Relaxed structures from a DFT study of an N dangling bond (backed by two Si) near the interface of Si3N4 on Si(001)

They can include metastable forms and reference structures, such as a clean host or a free molecule. Learned potentials proposed many of the starting structures, and made any amorphous part.

A periodic cell (H35N144Si326, net moment 1 μB), relaxed in HSE06:
505
Lattice="11.5491 11.5491 0 -11.5491 11.5491 0 0.5542 0.4135 28.1478" pbc="T T T"
Si 6.562 8.938 0.027
Si -4.985 8.961 0.026
N 6.869 15.082 0.037
N -0.135 5.006 0.112
N 6.549 10.628 0.118
N -4.98 10.65 0.124
N -0.179 16.507 0.121
H -0.039 17.508 0.194
H 0.084 5.984 0.25
N -7.539 15.498 0.485
N 4.044 15.492 0.472
N -7.386 11.779 0.576
N 4.163 11.774 0.576
Si -1.802 11.962 0.815
Si 9.712 11.994 0.804
Si -1.623 4.543 0.981
Si -1.83 8.461 0.959
Si -1.657 16.015 0.991
Si -1.831 20.019 0.954
Si 2.491 15.007 1.146
Si 2.463 3.459 1.152
Si -8.993 11.52 1.235
Si 2.558 11.517 1.238
Si -5.922 15.371 1.185
Si 5.647 15.353 1.216
Si 2.824 19.274 1.343
Si 2.822 7.721 1.352
Si -5.894 11.425 1.405
Si 5.65 11.409 1.41
Si -6.33 7.844 1.55
Si 5.217 7.833 1.556
Si -1.581 2.359 2.221
Si -1.576 13.872 2.24
Si 2.121 17.208 2.337
Si -1.801 17.914 2.349
Si 2.119 5.662 2.358
Si -1.779 6.381 2.372
Si -5.661 5.813 2.509
Si -1.909 10.182 2.494
Si 9.637 10.194 2.488
Si -5.684 17.362 2.534
Si -9.378 9.64 2.581
Si 2.171 9.638 2.587
Si -5.517 13.473 2.551
Si 5.997 13.464 2.575
Si -9.278 13.35 2.71
Si 2.277 13.351 2.708
Si -5.826 9.689 2.931
Si 5.72 9.679 2.933
Si 0.179 6.055 3.707
Si -3.502 13.7 3.736
Si 8.038 13.707 3.727
Si 0.172 17.586 3.683
Si 0.204 2.144 3.792
Si -3.674 6.048 3.773
Si 0.107 9.876 3.776
Si 0.215 13.69 3.799
Si -3.681 17.591 3.77
Si 0.105 21.429 3.769
Si 3.954 5.782 3.904
Si 3.965 17.321 3.881
Si -3.721 9.843 3.959
Si 7.827 9.845 3.955
Si -7.38 13.497 4.036
Si 4.154 13.478 4.059
Si -7.702 9.741 4.221
Si 3.847 9.738 4.228
Si -3.62 4.076 5.118
Si 0.181 4.107 5.114
Si 0.167 7.923 5.15
Si -3.617 15.625 5.122
Si 0.183 15.655 5.113
Si 0.159 19.465 5.129
Si 0.165 0.222 5.197
Si -3.697 7.882 5.246
Si 7.854 7.883 5.243
Si -3.654 11.811 5.235
Si 0.17 11.767 5.202
Si 7.897 11.816 5.229
Si 3.945 7.706 5.329
Si -7.501 15.479 5.305
Si 4.048 15.478 5.299
Si 3.951 19.249 5.312
Si -7.534 11.684 5.483
Si 4.009 11.673 5.5
Si -1.722 4.056 6.519
Si -1.719 15.605 6.52
Si 2.063 4.03 6.565
Si -5.621 7.836 6.6
Si 2.019 7.849 6.622
Si 5.93 7.835 6.601
Si -1.741 7.858 6.558
Si -1.737 11.726 6.606
Si 9.81 11.726 6.604
Si -5.528 15.578 6.563
Si 2.066 15.581 6.563
Si 6.02 15.58 6.56
Si -1.739 19.403 6.552
Si 2.019 19.391 6.602
Si -5.536 11.734 6.688
Si 6.016 11.733 6.689
Si -9.529 11.758 6.681
Si 2.017 11.751 6.694
Si -1.739 2.149 7.919
Si -1.737 5.947 7.939
Si -1.738 13.698 7.921
Si -1.736 17.496 7.939
Si 2.038 2.154 7.988
Si -5.582 5.93 7.961
Si 2.055 5.931 7.963
Si 5.969 5.929 7.962
Si -9.481 9.768 7.963
Si -5.58 9.753 7.975
Si -1.744 9.767 7.957
Si 2.067 9.769 7.983
Si 5.974 9.753 7.977
Si 9.806 9.765 7.952
Si -5.572 13.695 7.983
Si 2.039 13.704 7.988
Si 5.976 13.696 7.981
Si 2.055 17.483 7.958
Si 0.136 2.149 9.349
Si -3.663 5.948 9.314
Si 0.162 5.932 9.339
Si 4.01 5.956 9.288
Si -3.667 9.739 9.341
Si 7.885 9.737 9.342
Si -7.534 9.771 9.303
Si 4.02 9.772 9.308
Si -7.542 13.703 9.296
Si -3.641 13.7 9.319
Si 4.008 13.704 9.296
Si 7.908 13.7 9.318
Si -3.662 17.497 9.314
Si 0.164 17.482 9.337
Si 4.009 17.506 9.286
Si 0.17 21.295 9.347
Si 0.166 9.746 9.357
Si 0.137 13.7 9.351
Si -7.535 11.732 10.593
Si -3.66 11.733 10.604
Si 0.165 11.726 10.629
Si 4.017 11.734 10.596
Si 7.89 11.732 10.603
Si 11.715 11.723 10.625
Si -3.671 4.066 10.716
Si 0.165 4.06 10.743
Si 3.998 4.07 10.683
Si -3.679 7.819 10.741
Si 0.177 7.817 10.749
Si 4.015 7.845 10.702
Si 7.871 7.818 10.742
Si -3.67 15.615 10.717
Si 0.166 15.611 10.742
Si 3.998 15.62 10.682
Si 0.179 19.368 10.745
Si 4.014 19.395 10.7
Si -5.602 11.771 11.921
Si 5.949 11.771 11.922
Si -1.753 11.673 11.968
Si 9.797 11.671 11.965
Si -9.447 11.753 11.956
Si 2.103 11.754 11.957
Si -5.635 15.634 12.045
Si 5.913 15.635 12.044
Si -1.754 4.072 12.091
Si 2.109 4.079 12.096
Si -5.633 7.829 12.101
Si -1.755 7.785 12.109
Si 2.119 7.83 12.122
Si 5.918 7.828 12.102
Si -1.753 15.622 12.091
Si 2.109 15.629 12.096
Si -1.752 19.334 12.107
Si 2.118 19.379 12.121
Si -5.572 9.87 13.278
Si 2.074 9.856 13.33
Si 5.978 9.87 13.278
Si -1.743 13.61 13.267
Si 9.806 13.608 13.266
Si -5.667 13.674 13.313
Si 5.883 13.675 13.313
Si 2.074 21.405 13.33
Si 2.145 2.102 13.352
Si -1.755 9.759 13.355
Si 9.795 9.759 13.355
Si 2.146 13.652 13.352
Si -1.749 5.918 13.594
Si 2.138 5.93 13.601
Si 5.882 5.912 13.563
Si -1.748 17.468 13.593
Si 2.138 17.479 13.601
Si 5.881 17.462 13.562
Si -3.695 13.572 14.528
Si 7.854 13.571 14.528
Si 0.178 2.024 14.591
Si -7.503 10.02 14.57
Si 4.047 10.02 14.57
Si 0.179 13.574 14.592
Si -3.687 9.74 14.68
Si 7.863 9.741 14.68
Si 0.158 9.779 14.712
Si 0.158 21.328 14.713
Si -7.524 13.741 14.79
Si 4.025 13.741 14.79
Si -3.738 5.846 14.922
Si -3.737 17.395 14.922
Si 0.211 5.924 14.985
Si 0.211 17.473 14.986
Si 4.024 5.923 15.113
Si 4.023 17.473 15.113
Si -3.7 11.725 15.923
Si 7.849 11.724 15.923
Si -7.435 8.219 15.972
Si 4.115 8.219 15.971
Si 0.094 11.727 16.017
Si 11.643 11.727 16.017
Si 0.171 3.789 16.097
Si -3.777 7.869 16.148
Si 7.773 7.869 16.148
Si -7.536 11.828 16.125
Si 4.013 11.828 16.125
Si -3.684 15.289 16.08
Si 0.172 15.339 16.098
Si 7.864 15.288 16.08
Si 0.288 7.98 16.244
Si 0.287 19.528 16.245
Si -7.552 15.354 16.572
Si 3.996 15.354 16.572
H -1.93 9.809 17.119
H 9.618 9.808 17.124
Si -1.751 3.151 17.281
Si -1.805 8.319 17.304
Si -1.861 12.231 17.278
Si 9.687 12.23 17.279
Si -1.75 14.701 17.282
Si -1.806 19.867 17.307
Si 2.353 8.682 17.394
Si -5.52 11.704 17.387
Si 6.029 11.704 17.387
Si -9.558 11.788 17.395
Si 1.992 11.789 17.396
Si 2.352 20.23 17.394
Si -5.646 8.53 17.461
Si 5.903 8.531 17.46
Si -5.378 14.764 17.648
Si 6.169 14.764 17.648
Si 1.813 3.309 17.731
Si 1.813 14.858 17.733
N -5.466 10.133 18.167
N 6.083 10.133 18.167
N -9.439 10.247 18.252
N 2.112 10.248 18.252
N 1.63 1.641 18.473
N 2.772 7.434 18.543
N -5.268 13.102 18.456
N 6.279 13.102 18.457
N 1.631 13.191 18.474
N 2.771 18.983 18.544
N -5.902 7.379 18.736
N 5.649 7.379 18.734
H -5.172 6.679 18.811
H 6.379 6.678 18.809
N -1.739 3.992 18.869
N 1.343 4.522 18.94
H 0.041 7.195 18.882
H -4.728 10.095 18.879
H 6.819 10.095 18.88
N -1.738 15.54 18.872
N -4.893 15.881 18.945
N 6.653 15.882 18.944
N 1.342 16.071 18.942
H 0.04 18.744 18.885
N 4.023 5.098 19.431
Si 4.177 6.832 19.407
N -0.406 9.886 19.43
Si 9.942 11.149 19.393
Si -1.607 11.151 19.392
N 4.021 16.647 19.434
Si 4.175 18.381 19.409
N -0.406 21.433 19.433
Si 1.36 7.335 19.534
Si 1.359 18.885 19.536
Si -1.715 8.714 19.613
Si -1.716 20.261 19.618
Si -3.317 4.066 19.669
Si -3.316 15.614 19.672
Si -0.213 4.243 19.755
Si 1.254 10.15 19.786
Si -0.212 15.79 19.759
Si 1.254 21.699 19.787
Si 0.794 1.366 20.041
Si 0.795 12.914 20.043
N -2.781 10.075 20.117
N 8.768 10.073 20.121
N -0.863 12.415 20.213
N 10.685 12.414 20.213
Si -5.127 13.245 20.217
Si 6.42 13.246 20.217
Si -6.173 15.853 20.189
Si 5.375 15.853 20.19
Si 2.477 4.897 20.261
Si 2.475 16.445 20.264
H -1.482 13.192 20.413
H 10.066 13.192 20.41
N 1.641 8.732 20.544
N 1.641 20.282 20.546
N -3.717 14.173 20.615
N 7.829 14.175 20.614
N 0.512 2.922 20.653
N -6.437 14.258 20.704
N 5.11 14.259 20.705
N 0.514 14.471 20.656
N 1.747 6.334 20.812
N -9.942 11.537 20.799
N 1.607 11.536 20.801
N 1.746 17.883 20.815
H -7.539 10.248 20.884
H 4.01 10.251 20.884
N -2.24 7.763 20.984
H -5.405 8.68 21.037
H 6.142 8.676 21.045
N -2.241 19.311 20.99
N -3.148 5.051 21.081
N -3.146 16.597 21.085
N 4.158 7.17 21.18
N 4.156 18.718 21.183
N -0.594 5.061 21.264
N -0.592 16.608 21.268
Si 2.582 7.722 21.526
N -5.549 12.12 21.505
N 6 12.122 21.507
Si 2.58 19.271 21.529
H -5.024 5.791 21.605
Si -3.183 9.221 21.596
Si 8.365 9.22 21.599
H -5.017 17.336 21.604
Si -1.946 6.151 21.682
N -4.909 9.237 21.729
N 6.639 9.237 21.732
N -5.762 16.656 21.66
N 5.784 16.655 21.664
Si -1.944 17.698 21.688
N 3.1 4.379 21.808
N 3.095 15.926 21.812
N -7.547 10.406 21.891
N 4.003 10.407 21.892
Si -0.293 3.484 22.039
Si -0.292 15.031 22.043
Si -3.234 15.138 21.993
Si 8.312 15.142 21.99
Si 4.291 5.704 22.209
Si -8.886 11.48 22.226
Si 2.662 11.479 22.23
Si -6.654 13.346 22.159
Si 4.893 13.348 22.16
Si 4.286 17.251 22.211
Si -5.834 10.583 22.292
Si 5.714 10.584 22.294
N -1.757 2.771 22.372
N -8.369 13.129 22.359
N 3.179 13.128 22.363
N -1.755 14.317 22.377
H 0.055 8.732 22.472
H 0.054 20.29 22.479
Si 2.513 3.111 22.83
H -0.515 11.565 22.812
H 11.028 11.577 22.807
Si 2.51 14.658 22.835
N -0.234 7.95 23.045
N -0.235 19.505 23.047
N 2.417 8.081 23.112
N 2.416 19.628 23.115
N 0.83 3.048 23.212
N -2.566 9.541 23.222
N 8.982 9.543 23.228
N 0.828 14.594 23.218
N -2.266 6.421 23.413
N -2.257 17.965 23.422
N -3.539 15.354 23.702
N 8.009 15.359 23.7
Si -1.724 8.084 23.822
N -9.453 10.847 23.798
N 2.098 10.844 23.801
N -0.652 11.526 23.819
N 10.895 11.535 23.814
N -6.101 13.577 23.818
N 5.447 13.581 23.819
Si -1.724 19.632 23.825
N 4.229 5.946 23.916
Si 1.115 7.425 23.934
N -3.317 12.493 23.858
N 8.23 12.497 23.862
Si -2.431 13.96 23.903
Si 9.118 13.964 23.898
N 4.22 17.493 23.918
Si 1.112 18.977 23.938
N -5.483 10.822 24.002
N 6.065 10.823 24.004
N 1.377 5.787 24.101
N 1.367 17.337 24.111
Si -2.315 11.079 24.179
Si 9.235 11.084 24.178
H 4.431 7.928 24.252
Si 2.669 9.255 24.309
H 4.427 19.481 24.262
Si 2.667 20.807 24.309
N 3.087 3.522 24.373
Si -4.949 12.428 24.447
Si 6.596 12.431 24.447
N 3.085 15.072 24.377
Si -3.154 5.327 24.477
H 0.618 5.272 24.536
H 0.608 16.824 24.548
Si -3.149 16.866 24.485
N -7.251 8.84 24.698
N 4.301 8.834 24.692
Si 0.45 2.752 24.837
Si 2.843 5.196 24.75
Si 0.804 11.541 24.778
Si 0.444 14.293 24.841
Si 2.833 16.744 24.756
Si 0.804 23.098 24.771
N -4.506 6.29 24.896
N -4.501 17.837 24.887
Si 5.499 5.637 25.024
Si 5.492 17.187 25.023
N -1.258 2.525 25.063
N -1.261 14.063 25.072
Si -7.078 14.337 25.069
Si 4.47 14.338 25.071
N 1.406 8.441 25.316
Si -5.983 9.777 25.289
Si 5.565 9.772 25.287
N 1.405 19.995 25.318
N 1.302 1.49 25.532
N -1.448 8.401 25.545
N 1.302 13.033 25.535
N -1.446 19.957 25.546
N -2.746 10.832 25.845
N -6.322 15.687 25.789
N 5.229 15.688 25.794
N 0.406 4.09 25.902
N 8.81 10.84 25.851
N 0.4 15.627 25.908
N -2.429 4.89 26.011
N -2.437 16.416 26.022
N 0.345 22.273 26.145
Si -1.235 3.729 26.247
N 0.349 10.715 26.153
N -4.957 12.555 26.187
N 6.583 12.554 26.19
N -4.564 8.837 26.284
N 6.987 8.841 26.277
Si 0.114 9.039 26.252
Si -2.727 9.226 26.347
Si 8.822 9.231 26.345
N -7.615 13.273 26.316
N 3.935 13.271 26.315
Si -1.243 15.261 26.266
Si 0.114 20.599 26.25
Si -4.78 7.071 26.448
Si 6.787 7.072 26.44
N 2.822 5.334 26.491
N -6.776 10.58 26.535
N 4.762 10.574 26.528
N 2.809 16.877 26.5
N 5.212 6.509 26.578
N 5.191 18.064 26.569
Si -9.233 13.263 26.94
Si 2.319 13.254 26.94
H 4.035 10.04 26.981
H -7.511 10.052 26.982
Si 8.004 11.931 27.035
Si -3.525 11.953 27.034
Si -6.491 12.187 27.004
Si 5.048 12.176 27.004
Si 4.448 5.055 27.077
Si 4.44 16.608 27.075
Si 1.426 4.569 27.161
Si 1.417 16.098 27.171
H -1.295 3.244 27.627
Si -2.962 5.085 27.679
N -3.76 6.582 27.696
H -1.279 14.797 27.661
Si -3.055 16.579 27.672
N -3.702 18.16 27.658
Si 0.472 11.056 27.834
Si 0.454 22.626 27.824
N 2.059 3.175 27.939
N -2.422 12.821 27.877
N 9.035 12.863 27.911
N 2.072 14.715 27.946
N 0.058 9.235 28.02
N -9.508 11.883 27.998
N 2.055 11.871 27.993
H -3.059 18.869 27.988
N 0.056 20.801 28.018
H -3.168 7.317 28.07
H 2.994 8.319 28.071
N -2.705 8.999 28.056
N 8.849 9.017 28.054
H 7.76 14.529 28.13
N -4.287 15.538 28.084
H 2.999 19.877 28.063
